Relaxed structures from a DFT study of these cases:
- a 2-atom Al cluster on bare GaAs(110)
- a single Al adatom on bare GaAs(110)
- a 3-atom Al cluster on bare GaAs(110)
- a 4-atom Al cluster on bare GaAs(110)
- a 5-atom Al cluster on bare GaAs(110)
- a 6-atom Al cluster on bare GaAs(110)

They can include metastable forms and reference structures, such as a clean host or a free molecule. Learned potentials proposed many of the starting structures, and made any amorphous part.

A slab (Al5As30Ga30, net moment 1 μB), relaxed in PBEsol with the first 24 atoms held:
65
Lattice="11.9803 0 0 0 11.2952 0 0 0 27" pbc="T T F"
As 1.997 1.584 2
As 5.99 1.584 2
As 9.984 1.584 2
As 1.997 7.231 2
As 5.99 7.231 2
As 9.984 7.231 2
Ga 0 0.396 2.671
Ga 3.993 0.396 2.671
Ga 7.987 0.396 2.671
Ga 0 6.044 2.671
Ga 3.993 6.044 2.671
Ga 7.987 6.044 2.671
Ga 1.997 2.787 4.159
Ga 5.99 2.787 4.159
Ga 9.984 2.787 4.159
As 0 4.21 4.238
As 3.993 4.21 4.238
As 7.987 4.21 4.238
Ga 1.997 8.434 4.159
Ga 5.99 8.434 4.159
Ga 9.984 8.434 4.159
As 0 9.858 4.238
As 3.993 9.858 4.238
As 7.987 9.858 4.238
Ga 11.965 0.037 6.203
As 2.003 1.435 6.214
As 9.951 1.43 6.218
Ga 0.02 5.673 6.208
As 2.049 7.049 6.21
As 9.973 7.034 6.191
Ga 7.95 11.293 6.244
As 5.965 1.455 6.274
Ga 4.048 5.613 6.27
Ga 7.968 5.613 6.263
As 6 7.1 6.259
Ga 3.989 11.278 6.268
As 11.94 9.809 8.103
Ga 1.959 2.856 8.211
As 11.977 4.316 8.207
Ga 9.93 8.391 8.215
As 8.011 9.912 8.236
Ga 10.082 2.787 8.26
As 4.014 4.231 8.333
As 8.009 4.177 8.292
Ga 1.934 8.396 8.251
Ga 5.997 8.516 8.302
As 3.936 9.892 8.324
Ga 6.035 2.702 8.44
Ga 7.842 6.067 9.801
Ga 4.179 0.47 9.909
Ga 3.986 6.141 9.879
Ga 0.222 11.2 10.06
As 10.206 1.456 10.344
As 2.007 1.599 10.317
Ga 11.922 5.422 10.432
As 9.952 7.136 10.389
As 1.785 7.166 10.423
Ga 8.158 11.13 10.396
As 5.955 7.364 10.529
As 6.237 1.478 10.616
Al 0.067 3.011 11.573
Al 9.744 9.422 11.593
Al 0.686 9.174 11.721
Al 11.63 0.69 12.643
Al 11.245 9.633 13.736

A slab (Al5As30Ga30, net moment 1 μB), relaxed in rev-vdW-DF2 with the first 24 atoms held:
65
Lattice="11.9803 0 0 0 11.2952 0 0 0 27" pbc="T T F"
As 1.997 1.584 2
As 5.99 1.584 2
As 9.984 1.584 2
As 1.997 7.231 2
As 5.99 7.231 2
As 9.984 7.231 2
Ga 0 0.396 2.671
Ga 3.993 0.396 2.671
Ga 7.987 0.396 2.671
Ga 0 6.044 2.671
Ga 3.993 6.044 2.671
Ga 7.987 6.044 2.671
Ga 1.997 2.787 4.159
Ga 5.99 2.787 4.159
Ga 9.984 2.787 4.159
As 0 4.21 4.238
As 3.993 4.21 4.238
As 7.987 4.21 4.238
Ga 1.997 8.434 4.159
Ga 5.99 8.434 4.159
Ga 9.984 8.434 4.159
As 0 9.858 4.238
As 3.993 9.858 4.238
As 7.987 9.858 4.238
Ga 11.967 0.022 6.244
As 9.971 7.04 6.228
As 2.047 7.056 6.249
As 2.005 1.439 6.251
As 9.953 1.434 6.254
As 5.97 1.457 6.314
Ga 4.047 5.601 6.31
Ga 7.965 5.602 6.301
Ga 0.018 5.657 6.252
As 5.998 7.108 6.301
Ga 3.993 11.265 6.309
Ga 7.954 11.274 6.29
As 11.938 9.826 8.192
Ga 1.952 2.839 8.29
Ga 10.091 2.768 8.339
As 11.978 4.326 8.293
Ga 1.928 8.388 8.328
Ga 9.93 8.384 8.287
As 8.015 9.927 8.333
As 4.018 4.225 8.403
As 8.012 4.174 8.36
Ga 6.001 8.508 8.387
As 3.936 9.898 8.401
Ga 6.04 2.682 8.522
Ga 7.836 6.035 9.941
Ga 3.995 6.108 10.021
Ga 4.179 0.446 10.067
Ga 0.209 11.178 10.207
As 1.996 1.608 10.439
As 10.2 1.482 10.479
As 9.958 7.129 10.492
As 1.791 7.171 10.537
Ga 11.93 5.405 10.563
Ga 8.157 11.107 10.552
As 5.957 7.374 10.666
As 6.244 1.497 10.757
Al 0.065 3.016 11.754
Al 9.731 9.376 11.77
Al 0.718 9.171 11.893
Al 11.604 0.709 12.843
Al 11.257 9.619 13.912

A slab (Al6As30Ga30), relaxed in r2SCAN+rVV10 with the first 24 atoms held:
66
Lattice="11.9803 0 0 0 11.2952 0 0 0 27" pbc="T T F"
As 1.997 1.584 2
As 5.99 1.584 2
As 9.984 1.584 2
As 1.997 7.231 2
As 5.99 7.231 2
As 9.984 7.231 2
Ga 0 0.396 2.671
Ga 3.993 0.396 2.671
Ga 7.987 0.396 2.671
Ga 0 6.044 2.671
Ga 3.993 6.044 2.671
Ga 7.987 6.044 2.671
Ga 1.997 2.787 4.159
Ga 5.99 2.787 4.159
Ga 9.984 2.787 4.159
As 0 4.21 4.238
As 3.993 4.21 4.238
As 7.987 4.21 4.238
Ga 1.997 8.434 4.159
Ga 5.99 8.434 4.159
Ga 9.984 8.434 4.159
As 0 9.858 4.238
As 3.993 9.858 4.238
As 7.987 9.858 4.238
Ga 4.003 0.017 6.217
As 1.982 1.414 6.205
As 6.011 1.421 6.221
Ga 3.995 5.692 6.171
As 1.968 7.041 6.197
As 6.021 7.044 6.176
As 9.996 1.434 6.261
Ga 8.002 5.592 6.263
Ga 11.932 5.634 6.26
As 9.948 7.088 6.257
Ga 8.003 11.28 6.284
Ga 11.968 11.274 6.261
Ga 2.034 2.933 8.115
As 4.015 4.326 8.134
As 3.995 9.855 8.139
Ga 2.064 8.382 8.229
Ga 6.002 8.448 8.158
As 0.031 9.79 8.207
Ga 5.886 2.776 8.264
As 7.984 4.146 8.29
As 11.965 4.259 8.334
Ga 9.937 8.488 8.308
As 7.94 9.96 8.348
Ga 9.986 2.701 8.392
Ga 8.183 6.021 9.798
Ga 0.083 6.126 9.932
As 2.061 1.593 10.188
As 6.04 7.05 10.237
Ga 4.089 5.462 10.331
Ga 3.916 11.033 10.285
Ga 11.91 11.047 10.271
As 9.886 1.252 10.418
As 5.671 1.552 10.386
As 2.257 7.16 10.404
As 10.053 7.32 10.529
Ga 7.433 11.026 10.625
Al 3.968 3.164 11.42
Al 5.711 9.169 11.499
Al 11.854 2.128 11.644
Al 3.209 9.008 12.066
Al 1.646 11.032 12.14
Al 2.073 2.225 12.858

A slab (Al6As30Ga30), relaxed in r2SCAN+rVV10 with the first 24 atoms held:
66
Lattice="11.9803 0 0 0 11.2952 0 0 0 27" pbc="T T F"
As 1.997 1.584 2
As 5.99 1.584 2
As 9.984 1.584 2
As 1.997 7.231 2
As 5.99 7.231 2
As 9.984 7.231 2
Ga 0 0.396 2.671
Ga 3.993 0.396 2.671
Ga 7.987 0.396 2.671
Ga 0 6.044 2.671
Ga 3.993 6.044 2.671
Ga 7.987 6.044 2.671
Ga 1.997 2.787 4.159
Ga 5.99 2.787 4.159
Ga 9.984 2.787 4.159
As 0 4.21 4.238
As 3.993 4.21 4.238
As 7.987 4.21 4.238
Ga 1.997 8.434 4.159
Ga 5.99 8.434 4.159
Ga 9.984 8.434 4.159
As 0 9.858 4.238
As 3.993 9.858 4.238
As 7.987 9.858 4.238
Ga 0.056 0.058 6.206
Ga 7.935 0.068 6.178
As 9.985 1.401 6.188
As 2.004 7.03 6.199
As 5.978 7.03 6.197
As 9.985 7.019 6.189
As 2.049 1.474 6.256
As 5.944 1.479 6.256
Ga 0.014 5.602 6.266
Ga 3.993 5.595 6.278
Ga 7.972 5.607 6.27
Ga 3.995 11.266 6.268
Ga 9.983 8.618 8.01
As 7.95 9.933 8.113
Ga 9.959 2.726 8.233
As 11.953 4.152 8.235
Ga 1.941 8.427 8.187
Ga 6.038 8.432 8.182
As 0.03 9.945 8.178
As 8.005 4.196 8.268
As 3.988 9.814 8.287
Ga 1.983 2.758 8.396
Ga 6.011 2.766 8.395
As 4.001 4.278 8.383
Ga 3.985 0.38 9.874
Ga 4.033 6.152 10.016
As 10.004 7.546 10.228
Ga 7.87 11.24 10.188
Ga 11.851 5.451 10.297
As 1.773 7.114 10.309
As 6.264 7.18 10.331
Ga 0.073 11.288 10.287
As 9.965 1.453 10.361
Ga 8.149 5.483 10.356
As 1.975 1.531 10.532
As 6.011 1.512 10.516
Al 0.099 8.751 11.319
Al 7.905 8.831 11.476
Al 9.857 10.776 11.878
Al 10.03 5.571 12.029
Al 9.957 8.07 12.832
Al 11.941 10.366 13.327

A slab (Al6As30Ga30), relaxed in PBEsol with the first 24 atoms held:
66
Lattice="11.9803 0 0 0 11.2952 0 0 0 27" pbc="T T F"
As 1.997 1.584 2
As 5.99 1.584 2
As 9.984 1.584 2
As 1.997 7.231 2
As 5.99 7.231 2
As 9.984 7.231 2
Ga 0 0.396 2.671
Ga 3.993 0.396 2.671
Ga 7.987 0.396 2.671
Ga 0 6.044 2.671
Ga 3.993 6.044 2.671
Ga 7.987 6.044 2.671
Ga 1.997 2.787 4.159
Ga 5.99 2.787 4.159
Ga 9.984 2.787 4.159
As 0 4.21 4.238
As 3.993 4.21 4.238
As 7.987 4.21 4.238
Ga 1.997 8.434 4.159
Ga 5.99 8.434 4.159
Ga 9.984 8.434 4.159
As 0 9.858 4.238
As 3.993 9.858 4.238
As 7.987 9.858 4.238
Ga 4.01 0.018 6.223
As 1.985 1.416 6.206
As 6.015 1.43 6.227
Ga 3.997 5.703 6.165
As 1.965 7.044 6.2
As 6.026 7.055 6.185
As 9.997 1.441 6.264
Ga 8.002 5.592 6.269
Ga 11.928 5.632 6.268
As 9.946 7.093 6.261
Ga 8.005 11.282 6.283
Ga 11.968 11.277 6.26
Ga 2.036 2.949 8.109
As 4.013 4.348 8.146
Ga 2.065 8.38 8.24
Ga 6.009 8.451 8.182
As 0.034 9.788 8.205
As 3.998 9.861 8.161
Ga 5.874 2.782 8.278
As 7.98 4.144 8.3
As 11.956 4.255 8.349
Ga 9.934 8.491 8.314
Ga 9.981 2.691 8.406
As 7.944 9.975 8.359
Ga 8.194 6.038 9.789
Ga 0.076 6.144 9.926
As 2.058 1.616 10.193
Ga 4.077 5.488 10.346
As 6.042 7.051 10.263
Ga 3.901 11.046 10.312
Ga 11.935 11.054 10.271
As 9.887 1.236 10.428
As 5.66 1.559 10.404
As 2.249 7.182 10.427
As 10.052 7.347 10.545
Ga 7.463 11.059 10.634
Al 3.947 3.179 11.395
Al 5.706 9.215 11.447
Al 11.857 2.167 11.633
Al 3.217 8.987 12.106
Al 1.675 11.046 12.143
Al 2.079 2.238 12.882

A slab (Al6As30Ga30), relaxed in rev-vdW-DF2 with the first 24 atoms held:
66
Lattice="11.9803 0 0 0 11.2952 0 0 0 27" pbc="T T F"
As 1.997 1.584 2
As 5.99 1.584 2
As 9.984 1.584 2
As 1.997 7.231 2
As 5.99 7.231 2
As 9.984 7.231 2
Ga 0 0.396 2.671
Ga 3.993 0.396 2.671
Ga 7.987 0.396 2.671
Ga 0 6.044 2.671
Ga 3.993 6.044 2.671
Ga 7.987 6.044 2.671
Ga 1.997 2.787 4.159
Ga 5.99 2.787 4.159
Ga 9.984 2.787 4.159
As 0 4.21 4.238
As 3.993 4.21 4.238
As 7.987 4.21 4.238
Ga 1.997 8.434 4.159
Ga 5.99 8.434 4.159
Ga 9.984 8.434 4.159
As 0 9.858 4.238
As 3.993 9.858 4.238
As 7.987 9.858 4.238
As 1.98 1.418 6.238
Ga 3.999 5.688 6.21
As 1.968 7.055 6.243
As 6.028 7.062 6.218
Ga 4.007 0.004 6.265
As 6.013 1.433 6.265
As 9.996 1.441 6.297
Ga 8.006 5.583 6.306
Ga 11.931 5.625 6.308
As 9.949 7.103 6.303
Ga 8.003 11.263 6.335
Ga 11.963 11.257 6.306
Ga 2.032 2.93 8.182
As 4.011 4.348 8.225
Ga 6.01 8.447 8.247
As 3.997 9.871 8.242
Ga 2.062 8.372 8.325
As 0.034 9.807 8.304
Ga 5.872 2.76 8.361
As 7.981 4.144 8.363
As 11.953 4.261 8.422
Ga 9.936 8.482 8.402
Ga 9.981 2.675 8.473
As 7.945 9.982 8.458
Ga 8.199 6.003 9.928
Ga 0.077 6.109 10.091
As 2.064 1.599 10.303
As 6.035 7.043 10.354
Ga 3.93 11.018 10.443
Ga 11.903 11.034 10.435
As 5.69 1.565 10.531
Ga 4.069 5.461 10.465
As 9.887 1.282 10.561
As 2.255 7.191 10.553
As 10.049 7.351 10.689
Ga 7.489 11.031 10.814
Al 3.944 3.151 11.542
Al 5.701 9.163 11.637
Al 11.858 2.312 11.711
Al 3.206 8.976 12.322
Al 1.639 11.033 12.309
Al 2.057 2.243 13.045

A slab (Al6As30Ga30), relaxed in PBEsol with the first 24 atoms held:
66
Lattice="11.9803 0 0 0 11.2952 0 0 0 27" pbc="T T F"
As 1.997 1.584 2
As 5.99 1.584 2
As 9.984 1.584 2
As 1.997 7.231 2
As 5.99 7.231 2
As 9.984 7.231 2
Ga 0 0.396 2.671
Ga 3.993 0.396 2.671
Ga 7.987 0.396 2.671
Ga 0 6.044 2.671
Ga 3.993 6.044 2.671
Ga 7.987 6.044 2.671
Ga 1.997 2.787 4.159
Ga 5.99 2.787 4.159
Ga 9.984 2.787 4.159
As 0 4.21 4.238
As 3.993 4.21 4.238
As 7.987 4.21 4.238
Ga 1.997 8.434 4.159
Ga 5.99 8.434 4.159
Ga 9.984 8.434 4.159
As 0 9.858 4.238
As 3.993 9.858 4.238
As 7.987 9.858 4.238
Ga 0.059 0.059 6.21
Ga 7.932 0.073 6.178
As 9.985 1.404 6.192
As 2.005 7.036 6.202
As 5.977 7.035 6.2
As 9.985 7.021 6.188
As 2.051 1.482 6.263
As 5.94 1.487 6.261
Ga 0.017 5.604 6.267
Ga 3.992 5.597 6.28
Ga 7.97 5.609 6.271
Ga 3.995 11.267 6.272
Ga 9.98 8.628 8.006
As 7.945 9.939 8.124
Ga 9.96 2.728 8.241
As 11.954 4.157 8.243
Ga 1.94 8.424 8.201
Ga 6.036 8.428 8.195
As 0.03 9.951 8.2
As 8.006 4.201 8.276
As 3.987 9.815 8.294
Ga 1.986 2.759 8.41
Ga 6.011 2.767 8.406
As 4.002 4.278 8.385
Ga 3.987 0.39 9.871
Ga 4.034 6.163 10.013
As 9.997 7.558 10.231
Ga 7.87 11.261 10.192
Ga 0.071 0.023 10.3
Ga 11.828 5.474 10.3
As 1.769 7.121 10.321
As 6.273 7.186 10.345
As 9.962 1.479 10.388
Ga 8.167 5.502 10.362
As 6.009 1.529 10.539
As 1.983 1.547 10.56
Al 0.087 8.768 11.279
Al 7.913 8.833 11.459
Al 9.852 10.759 11.869
Al 10.028 5.58 12.065
Al 9.977 8.084 12.851
Al 11.95 10.373 13.329

A slab (Al6As30Ga30), relaxed in rev-vdW-DF2 with the first 24 atoms held:
66
Lattice="11.9803 0 0 0 11.2952 0 0 0 27" pbc="T T F"
As 1.997 1.584 2
As 5.99 1.584 2
As 9.984 1.584 2
As 1.997 7.231 2
As 5.99 7.231 2
As 9.984 7.231 2
Ga 0 0.396 2.671
Ga 3.993 0.396 2.671
Ga 7.987 0.396 2.671
Ga 0 6.044 2.671
Ga 3.993 6.044 2.671
Ga 7.987 6.044 2.671
Ga 1.997 2.787 4.159
Ga 5.99 2.787 4.159
Ga 9.984 2.787 4.159
As 0 4.21 4.238
As 3.993 4.21 4.238
As 7.987 4.21 4.238
Ga 1.997 8.434 4.159
Ga 5.99 8.434 4.159
Ga 9.984 8.434 4.159
As 0 9.858 4.238
As 3.993 9.858 4.238
As 7.987 9.858 4.238
Ga 0.061 0.044 6.248
Ga 7.932 0.054 6.222
As 9.985 1.404 6.224
As 2.005 7.044 6.244
As 5.978 7.043 6.24
As 9.985 7.031 6.232
As 2.052 1.486 6.3
As 5.941 1.49 6.3
Ga 0.016 5.593 6.306
Ga 3.993 5.586 6.32
Ga 7.971 5.598 6.31
Ga 3.995 11.253 6.313
Ga 9.98 8.605 8.11
As 7.95 9.949 8.215
Ga 9.96 2.702 8.313
As 8.009 4.2 8.347
As 11.95 4.157 8.313
Ga 1.936 8.412 8.285
Ga 6.042 8.415 8.278
As 0.029 9.959 8.273
As 3.989 9.821 8.373
Ga 1.986 2.747 8.486
Ga 6.013 2.753 8.486
As 4.002 4.28 8.458
Ga 3.991 0.379 10.015
Ga 4.032 6.138 10.161
Ga 7.871 11.245 10.327
Ga 0.081 0.006 10.407
Ga 11.835 5.411 10.436
As 1.75 7.117 10.443
As 10.009 7.557 10.385
As 9.97 1.492 10.518
Ga 8.16 5.437 10.499
As 6.288 7.177 10.458
As 1.977 1.571 10.686
As 6.021 1.552 10.673
Al 0.087 8.769 11.477
Al 7.9 8.835 11.643
Al 9.866 10.792 12.048
Al 10.032 5.525 12.221
Al 9.952 8.042 13.023
Al 11.964 10.381 13.554
